Relaxed structures: Ge0.875Sn0.125/Si0.5625Ge0.34375Sn0.09375 on Si0.25Ge0.75(001)

Each layer is strained to the substrate's lattice, and an alloy is one quasirandom cell.

Bulk Si0.5625Ge0.34375Sn0.09375, strained in its (001) plane (11 Ge, 18 Si and 3 Sn atoms), relaxed in r2SCAN+rVV10:
32
Lattice="7.9139 0 0 0 7.9139 0 0 0 11.2214" pbc="T T T"
Si 0.019 3.985 0.685
Sn 3.939 3.976 0.684
Si 3.993 7.889 0.671
Si 7.882 7.889 0.68
Si 5.958 0.01 2.044
Ge 1.96 7.898 2.015
Si 1.842 3.973 2.131
Ge 6.071 3.943 2.152
Si 5.989 1.927 3.443
Ge 1.915 1.978 3.444
Ge 1.913 5.937 3.501
Ge 5.986 5.988 3.497
Ge 3.983 1.97 4.723
Si 3.952 5.941 4.749
Ge 7.88 1.928 4.948
Si 7.904 5.982 4.971
Sn 3.99 3.975 6.322
Ge 7.882 3.983 6.343
Sn 3.954 7.894 6.349
Si 7.912 7.887 6.359
Ge 1.897 3.968 7.841
Si 6.025 3.97 7.846
Si 1.843 7.906 7.795
Si 6.069 7.902 7.798
Si 1.928 1.931 9.132
Si 5.995 1.961 9.111
Si 1.933 5.988 9.182
Si 5.99 5.956 9.159
Ge 3.966 1.858 10.412
Si 3.97 6.053 10.424
Ge 0 1.975 10.564
Si 7.909 5.942 10.565

A superlattice of the two layers (61 Ge, 26 Si and 9 Sn atoms), relaxed in r2SCAN:
96
Lattice="7.9139 0 0 0 7.9139 0 0 0 34.5158" pbc="T T T"
Ge 3.985 3.973 0.707
Ge 7.882 3.999 0.669
Ge 3.961 7.888 0.728
Ge 7.91 7.852 0.751
Ge 1.96 3.984 2.074
Ge 5.951 3.976 2.172
Ge 1.977 7.882 2.163
Ge 5.939 7.884 2.184
Ge 1.897 2.012 3.472
Ge 6.02 1.975 3.571
Ge 1.995 5.895 3.6
Ge 5.921 5.927 3.66
Ge 0.051 2.001 5.035
Ge 0.026 5.912 5.04
Sn 3.91 1.998 5.051
Ge 3.932 5.899 5.108
Ge 0.105 7.905 6.429
Ge 0.028 3.967 6.523
Ge 3.83 7.838 6.555
Ge 3.94 4.013 6.65
Sn 5.964 0.055 7.966
Ge 5.976 3.936 7.979
Ge 1.949 3.991 8.063
Ge 1.928 7.877 8.053
Ge 1.901 1.98 9.446
Ge 6.03 2.085 9.521
Ge 1.958 5.934 9.571
Sn 5.928 5.866 9.664
Ge 0.031 2.019 11.013
Sn 3.944 2 11.033
Ge 0.104 5.914 11.117
Ge 3.832 5.926 11.155
Ge 0.021 0.015 12.447
Ge 0.055 3.961 12.542
Ge 3.905 4.019 12.647
Ge 3.937 7.863 12.614
Ge 6.001 7.891 13.938
Ge 1.912 0.006 13.979
Ge 5.967 3.999 13.968
Ge 1.947 3.975 14.083
Ge 6.043 1.977 15.337
Ge 1.873 1.953 15.419
Ge 5.983 5.959 15.446
Ge 1.939 5.986 15.486
Sn 3.981 1.875 16.86
Ge 7.894 1.979 16.933
Ge 3.975 6.054 16.851
Ge 7.903 5.944 16.963
Si 7.876 0.004 18.329
Si 0.012 3.958 18.336
Si 4.002 7.825 18.441
Sn 3.943 4.051 18.46
Ge 1.937 7.887 19.717
Si 1.811 3.977 19.831
Si 5.984 7.909 19.755
Ge 6.102 3.948 19.867
Ge 1.91 1.977 21.147
Si 5.996 1.922 21.15
Ge 1.883 5.932 21.22
Ge 6.02 5.987 21.225
Ge 3.984 1.967 22.43
Si 3.952 5.938 22.444
Ge 7.881 1.922 22.665
Si 7.907 5.979 22.719
Sn 3.991 3.976 24.036
Ge 7.883 3.974 24.071
Si 0 7.889 24.089
Sn 3.954 7.886 24.062
Si 1.842 7.903 25.523
Si 6.071 7.9 25.524
Ge 1.897 3.963 25.568
Si 6.027 3.967 25.574
Si 6.001 1.957 26.842
Si 1.922 1.926 26.863
Si 1.925 5.985 26.912
Si 5.998 5.954 26.891
Ge 3.966 1.85 28.125
Si 3.97 6.053 28.139
Ge 0.001 1.971 28.318
Si 7.91 5.938 28.319
Sn 3.935 3.97 29.606
Si 3.993 7.887 29.605
Si 0.02 3.982 29.678
Si 7.885 7.884 29.67
Si 5.927 0.006 31.005
Ge 1.993 7.893 30.985
Ge 6.033 3.935 31.112
Si 1.876 3.966 31.099
Si 5.95 1.921 32.412
Ge 1.959 1.973 32.422
Ge 1.972 5.93 32.473
Ge 5.935 5.983 32.456
Ge 7.877 1.931 33.845
Ge 3.989 1.969 33.804
Si 3.965 5.935 33.841
Si 7.9 5.964 33.825
